Relaxed structures: P4/mmm TaRu(101) on C2/m Ta2Te3(20-1)

8 cells of TaRu(101) on 3 of Ta2Te3(20-1), with [13-1] along [112]; the film is strained by +2.6% and −4.5% in the plane and +1.0% along its normal. The learned potential PET-MAD placed the film on the substrate, for up to three pairs of terminations. DFT then relaxed up to 6 Å on each side of the interface, with the rest of the substrate held and the rest of the film rigid, and the same atoms of each slab alone.

The interface (48 Ru, 72 Ta and 36 Te atoms), relaxed in r2SCAN+rVV10:
156
Lattice="1.7595 10.2702 0 -10.5572 0 0 0 0 40.32" pbc="T T F"
Te -7.037 6.801 7.329
Te -3.518 6.801 7.329
Te 0.001 6.801 7.329
Te -8.802 10.087 8.087
Te -5.283 10.087 8.087
Te -1.764 10.087 8.087
Te -8.797 3.224 8.167
Te -5.278 3.224 8.167
Te -1.759 3.224 8.167
Ta -8.8 5.849 9.275
Ta -5.281 5.849 9.275
Ta -1.762 5.849 9.275
Ta -7.04 8.402 9.624
Ta -3.521 8.402 9.624
Ta -0.002 8.402 9.624
Ta -8.806 1.071 9.995
Ta -5.287 1.071 9.995
Ta -1.767 1.071 9.995
Ta -7.04 3.633 10.308
Ta -3.521 3.633 10.308
Ta -0.002 3.633 10.308
Te -7.037 6.244 11.413
Te -3.518 6.244 11.413
Te 0.001 6.244 11.413
Te -8.803 9.655 11.53
Te -5.284 9.655 11.53
Te -1.765 9.655 11.53
Te -8.798 2.702 12.253
Te -5.279 2.702 12.253
Te -1.76 2.702 12.253
Te -8.798 7.185 14.675
Te -5.279 7.185 14.675
Te -1.759 7.185 14.675
Te -8.823 0.191 15.421
Te -5.311 0.172 15.386
Te -1.744 0.196 15.377
Te -7.058 3.61 15.419
Te -3.524 3.601 15.37
Te 0.052 3.626 15.478
Ta -7.059 6.257 16.641
Ta 0.023 6.268 16.634
Ta -3.562 6.241 16.656
Ta -1.775 8.811 16.936
Ta -8.786 8.762 16.982
Ta -5.338 8.765 16.977
Ta -3.521 1.462 17.222
Ta -7.068 1.489 17.257
Ta 0.007 1.48 17.289
Ta -5.282 4.079 17.468
Ta -1.791 4.084 17.464
Ta -8.728 4.123 17.61
Te -1.765 6.683 18.749
Te -5.309 6.636 18.838
Te -3.586 10.065 18.849
Te -0.013 10.075 18.786
Te -8.831 6.657 18.901
Te -7.093 10.068 18.924
Te -3.496 3.102 19.408
Te -6.908 3.05 19.524
Te -0.03 3.333 19.488
Ta -8.534 4.348 21.411
Ta -6.648 6.876 21.515
Ta -4.835 9.483 21.502
Ta 0.312 9.477 21.519
Ta -1.488 6.921 21.591
Ru 1.159 6.976 21.645
Ta -10.173 1.71 21.666
Ta -4.886 1.73 21.681
Ru -7.552 9.562 21.664
Ta -3.28 4.386 21.832
Ru -2.235 1.72 21.945
Ru -7.478 1.817 21.915
Ru -5.9 4.329 21.928
Ru -0.705 4.425 21.86
Ru -4.085 6.898 21.916
Ru -2.29 9.447 21.947
Ru -7.658 5.724 23.724
Ru -5.902 8.27 23.75
Ru -0.497 0.442 23.941
Ta -8.397 0.493 23.947
Ta -1.34 3.002 23.947
Ru -9.296 3.066 23.897
Ta 0.39 5.598 23.867
Ru -0.51 8.139 23.906
Ta -8.449 8.194 23.854
Ta -3.151 0.406 23.959
Ru -5.806 0.466 23.961
Ru -4.028 2.998 24.029
Ru -2.256 5.579 24.023
Ta -6.659 3.159 24.07
Ta -3.28 8.092 24.055
Ta -5.019 5.658 24.167
Ru -2.207 1.669 26.119
Ru -0.353 4.27 26.144
Ru -9.225 6.893 26.059
Ru -2.198 9.363 26.132
Ru -7.518 9.452 26.064
Ru -7.478 1.709 26.161
Ta -6.531 6.811 26.224
Ta -4.856 1.542 26.287
Ta -10.087 1.705 26.314
Ta -2.922 4.16 26.265
Ta -8.211 4.382 26.251
Ta -1.189 6.837 26.263
Ta -4.904 9.244 26.279
Ta 0.452 9.399 26.321
Ru -5.492 4.108 26.42
Ru -3.748 6.648 26.418
Ta -7.996 0.159 28.551
Ru -5.357 0.159 28.551
Ta -2.717 0.159 28.551
Ru -0.078 0.159 28.551
Ru -8.876 2.727 28.551
Ta -6.237 2.727 28.551
Ru -3.597 2.727 28.551
Ta -0.958 2.727 28.551
Ru -7.116 5.294 28.551
Ta -4.477 5.294 28.551
Ru -1.838 5.294 28.551
Ta 0.802 5.294 28.551
Ta -7.996 7.862 28.551
Ru -5.357 7.862 28.551
Ta -2.717 7.862 28.551
Ru -0.078 7.862 28.551
Ta -9.711 1.413 30.838
Ru -7.071 1.414 30.831
Ta -4.432 1.413 30.838
Ru -1.792 1.414 30.831
Ta -7.951 3.98 30.838
Ru -5.312 3.982 30.831
Ta -2.673 3.98 30.838
Ru -0.033 3.982 30.831
Ru -8.831 6.549 30.831
Ta -6.192 6.548 30.838
Ru -3.552 6.549 30.831
Ta -0.913 6.548 30.838
Ru -7.071 9.117 30.831
Ta -4.432 9.115 30.838
Ru -1.792 9.117 30.831
Ta 0.846 9.115 30.838
Ru -5.308 0.128 32.906
Ru -0.029 0.128 32.906
Ru -8.827 2.696 32.906
Ru -3.548 2.696 32.906
Ru -7.067 5.263 32.906
Ru -1.789 5.263 32.906
Ru -5.308 7.831 32.906
Ru -0.029 7.831 32.906
Ta -7.953 0.123 33.15
Ta -2.675 0.123 33.15
Ta -6.194 2.69 33.15
Ta -0.915 2.69 33.15
Ta -4.434 5.258 33.15
Ta 0.845 5.258 33.15
Ta -7.953 7.825 33.15
Ta -2.675 7.825 33.15

The strained slab of P4/mmm TaRu(101) alone (48 Ru and 48 Ta atoms), relaxed in r2SCAN+rVV10:
96
Lattice="1.7595 10.2702 0 -10.5572 0 0 0 0 25.6" pbc="T T F"
Ta -5.516 2.091 6.968
Ta -0.238 2.091 6.968
Ta -9.035 4.659 6.968
Ta -3.756 4.659 6.968
Ta -7.276 7.226 6.968
Ta -1.997 7.226 6.968
Ta -5.516 9.794 6.968
Ta -0.237 9.794 6.968
Ru -8.154 2.093 7.249
Ru -2.875 2.093 7.248
Ru -6.394 4.661 7.248
Ru -1.116 4.661 7.248
Ru -4.635 7.228 7.248
Ru 0.644 7.228 7.248
Ru -8.154 9.796 7.249
Ru -2.875 9.796 7.248
Ta -9.043 0.818 9.3
Ru -6.405 0.817 9.309
Ta -3.764 0.818 9.3
Ru -1.126 0.817 9.309
Ru -9.924 3.384 9.309
Ta -7.283 3.385 9.3
Ru -4.646 3.384 9.309
Ta -2.005 3.385 9.3
Ru -8.165 5.952 9.309
Ta -5.524 5.953 9.3
Ru -2.886 5.952 9.309
Ta -0.245 5.953 9.3
Ta -9.043 8.521 9.3
Ru -6.405 8.519 9.309
Ta -3.764 8.521 9.3
Ru -1.126 8.519 9.309
Ru -8.122 2.082 11.471
Ru -2.843 2.082 11.471
Ru -6.362 4.649 11.471
Ru -1.084 4.649 11.471
Ru -4.603 7.217 11.471
Ru 0.676 7.217 11.471
Ru -8.122 9.785 11.471
Ru -2.844 9.785 11.471
Ta -5.477 2.058 11.688
Ta -0.199 2.058 11.688
Ta -8.996 4.625 11.688
Ta -3.718 4.625 11.688
Ta -7.237 7.193 11.688
Ta -1.958 7.193 11.688
Ta -5.477 9.76 11.688
Ta -0.199 9.76 11.688
Ta -8.588 0.511 13.925
Ru -5.949 0.511 13.925
Ta -3.309 0.511 13.925
Ru -0.67 0.511 13.925
Ru -9.468 3.079 13.925
Ta -6.828 3.079 13.925
Ru -4.189 3.079 13.925
Ta -1.55 3.079 13.925
Ru -7.708 5.646 13.925
Ta -5.069 5.646 13.925
Ru -2.429 5.646 13.925
Ta 0.21 5.646 13.925
Ta -8.588 8.214 13.925
Ru -5.949 8.214 13.925
Ta -3.309 8.214 13.925
Ru -0.67 8.214 13.925
Ru -7.663 1.766 16.204
Ta -5.024 1.764 16.212
Ru -2.384 1.766 16.204
Ta 0.255 1.764 16.212
Ta -8.543 4.332 16.212
Ru -5.903 4.334 16.204
Ta -3.265 4.332 16.212
Ru -0.625 4.334 16.204
Ta -6.784 6.9 16.212
Ru -4.144 6.901 16.204
Ta -1.505 6.9 16.212
Ru 1.135 6.901 16.204
Ru -7.663 9.469 16.204
Ta -5.024 9.467 16.212
Ru -2.384 9.469 16.204
Ta 0.255 9.467 16.212
Ru -5.9 0.48 18.279
Ru -0.621 0.48 18.279
Ru -9.419 3.048 18.279
Ru -4.14 3.048 18.279
Ru -7.659 5.615 18.279
Ru -2.38 5.615 18.279
Ru -5.899 8.183 18.279
Ru -0.621 8.183 18.279
Ta -8.545 0.475 18.523
Ta -3.266 0.475 18.523
Ta -6.785 3.042 18.523
Ta -1.507 3.042 18.523
Ta -5.026 5.61 18.523
Ta 0.253 5.61 18.523
Ta -8.545 8.177 18.523
Ta -3.266 8.177 18.523
